Relaxed structures: Cmce Ga(111) on P63/mmc Ru(10-11)

3 cells of Ga(111) on 6 of Ru(10-11), with [10-1] along [01-1-1]; the film is strained by +3.6% and −2.2% in the plane and −0.1% along its normal. The learned potential PET-MAD placed the film on the substrate, for up to three pairs of terminations. DFT then relaxed up to 6 Å on each side of the interface, with the rest of the substrate held and the rest of the film rigid, and the same atoms of each slab alone.

The interface (Ga48Ru72), relaxed in r2SCAN+rVV10:
120
Lattice="-4.0487 4.8653 0 -8.0975 -9.7305 0 0 0 34.56" pbc="T T F"
Ru -10.798 -5.038 6.651
Ru -8.099 -5.038 6.651
Ru -5.4 -5.038 6.651
Ru -6.749 -0.173 6.651
Ru -4.05 -0.173 6.651
Ru -1.351 -0.173 6.651
Ru -9.447 -7.259 6.935
Ru -6.748 -7.259 6.935
Ru -8.098 -2.393 6.935
Ru -5.398 -2.393 6.935
Ru -2.699 -2.393 6.935
Ru -4.049 2.472 6.935
Ru -8.1 -8.813 8.607
Ru -9.449 -3.947 8.607
Ru -6.75 -3.947 8.607
Ru -4.051 -3.947 8.607
Ru -5.4 0.918 8.607
Ru -2.701 0.918 8.607
Ru -10.797 -6.187 8.912
Ru -8.098 -6.187 8.912
Ru -5.399 -6.187 8.912
Ru -6.748 -1.321 8.912
Ru -4.049 -1.321 8.912
Ru -1.35 -1.321 8.912
Ru -9.448 -7.674 10.661
Ru -6.749 -7.674 10.661
Ru -8.098 -2.809 10.661
Ru -5.399 -2.809 10.661
Ru -2.7 -2.809 10.661
Ru -4.049 2.057 10.661
Ru -9.448 -5.054 10.998
Ru -6.748 -5.054 10.998
Ru -8.098 -0.189 10.998
Ru -5.399 -0.188 10.998
Ru -2.7 -0.189 10.998
Ru -4.049 4.677 10.998
Ru -8.099 -6.548 12.697
Ru -9.448 -1.684 12.698
Ru -6.75 -1.685 12.698
Ru -4.052 -1.687 12.697
Ru -5.402 3.179 12.696
Ru -2.702 3.181 12.696
Ru -10.798 -3.928 13.024
Ru -8.1 -3.931 13.026
Ru -5.401 -3.932 13.027
Ru -6.751 0.934 13.023
Ru -4.053 0.931 13.026
Ru -1.353 0.935 13.02
Ru -9.451 -5.394 14.738
Ru -6.751 -5.39 14.741
Ru -8.1 -0.535 14.74
Ru -5.408 -0.535 14.73
Ru -2.698 -0.531 14.734
Ru -4.057 4.338 14.722
Ru -8.104 -7.654 15.095
Ru -9.452 -2.792 15.096
Ru -6.748 -2.794 15.098
Ru -4.048 -2.795 15.103
Ru -5.411 2.07 15.095
Ru -2.707 2.083 15.09
Ru -4.054 0.532 16.742
Ru -10.812 -4.316 16.767
Ru -8.106 -4.324 16.781
Ru -5.394 -4.32 16.771
Ru -6.754 0.532 16.791
Ru -1.359 0.544 16.765
Ru -6.754 -6.566 17.09
Ru -9.464 -6.545 17.079
Ru -8.1 -1.708 17.08
Ru -5.397 -1.7 17.083
Ru -2.702 -1.691 17.099
Ru -4.064 3.177 17.061
Ga -8.129 -8.074 18.714
Ga -6.749 -3.253 18.73
Ga -9.468 -3.241 18.738
Ga -5.402 1.631 18.679
Ga -2.723 1.629 18.652
Ga -4.034 -3.244 18.768
Ga -5.414 -5.557 19.043
Ga -10.828 -5.57 19.077
Ga -8.088 -5.529 19.1
Ga -6.729 -0.74 19.109
Ga -4.054 -0.694 19.109
Ga -1.325 -0.67 19.116
Ga -4.325 1.303 20.975
Ga -8.3 -7.047 21.161
Ga -10.359 -3.802 21.202
Ga -8.277 -0.319 21.234
Ga -6.478 -2.337 21.355
Ga -2.476 -0.619 21.478
Ga -3.879 3.935 21.608
Ga -3.944 -2.63 21.66
Ga -7.938 -4.339 21.813
Ga -2.186 1.95 22.394
Ga -6.131 -6.193 22.472
Ga -6.083 0.383 22.476
Ga -9.567 -3.403 23.936
Ga -5.518 -1.781 23.936
Ga -1.469 -0.159 23.936
Ga -7.766 -5.355 24.347
Ga -3.717 -3.733 24.347
Ga -3.717 2.754 24.347
Ga -9.217 -7.304 24.93
Ga -5.168 -5.682 24.93
Ga -5.168 0.805 24.93
Ga -11.464 -4.339 25.225
Ga -7.415 -2.717 25.225
Ga -3.366 -1.095 25.225
Ga -6.854 -4.837 26.798
Ga -2.805 -3.215 26.798
Ga -2.805 3.272 26.798
Ga -8.852 -8.474 27.477
Ga -8.852 -1.987 27.477
Ga -4.803 -0.365 27.477
Ga -10.387 -3.953 27.669
Ga -6.338 -2.331 27.669
Ga -2.29 -0.71 27.669
Ga -8.69 -5.982 27.936
Ga -4.641 -4.361 27.936
Ga -4.641 2.126 27.936

The strained slab of Cmce Ga(111) alone (Ga48), relaxed in r2SCAN+rVV10:
48
Lattice="-4.0487 4.8653 0 -8.0975 -9.7305 0 0 0 23.04" pbc="T T F"
Ga -11.021 -5.264 6.696
Ga -6.976 -3.645 6.697
Ga -2.929 -2.017 6.716
Ga -9.348 -7.258 6.931
Ga -5.3 -5.638 6.93
Ga -5.303 0.847 6.94
Ga -6.813 -7.627 7.13
Ga -6.816 -1.143 7.129
Ga -2.765 0.486 7.134
Ga -8.851 -4.708 7.866
Ga -4.807 -3.09 7.868
Ga -4.795 3.396 7.862
Ga -8.324 -6.869 9.378
Ga -8.324 -0.382 9.378
Ga -4.273 1.24 9.384
Ga -10.564 -3.902 9.781
Ga -6.517 -2.28 9.783
Ga -2.465 -0.66 9.779
Ga -7.965 -4.246 10.3
Ga -3.916 -2.623 10.299
Ga -3.916 3.864 10.299
Ga -6.136 -6.165 10.759
Ga -6.136 0.322 10.759
Ga -2.085 1.944 10.76
Ga -9.648 -3.435 12.311
Ga -5.599 -1.813 12.311
Ga -1.55 -0.192 12.311
Ga -7.846 -5.387 12.723
Ga -3.798 -3.766 12.723
Ga -3.798 2.721 12.723
Ga -9.298 -7.336 13.305
Ga -5.249 -5.715 13.305
Ga -5.249 0.772 13.305
Ga -11.545 -4.371 13.6
Ga -7.496 -2.749 13.6
Ga -3.447 -1.128 13.6
Ga -6.935 -4.869 15.173
Ga -2.886 -3.248 15.173
Ga -2.886 3.24 15.173
Ga -8.933 -8.507 15.852
Ga -8.933 -2.02 15.852
Ga -4.884 -0.398 15.852
Ga -10.468 -3.986 16.044
Ga -6.419 -2.364 16.044
Ga -2.371 -0.742 16.044
Ga -8.771 -6.015 16.311
Ga -4.722 -4.393 16.311
Ga -4.722 2.094 16.311
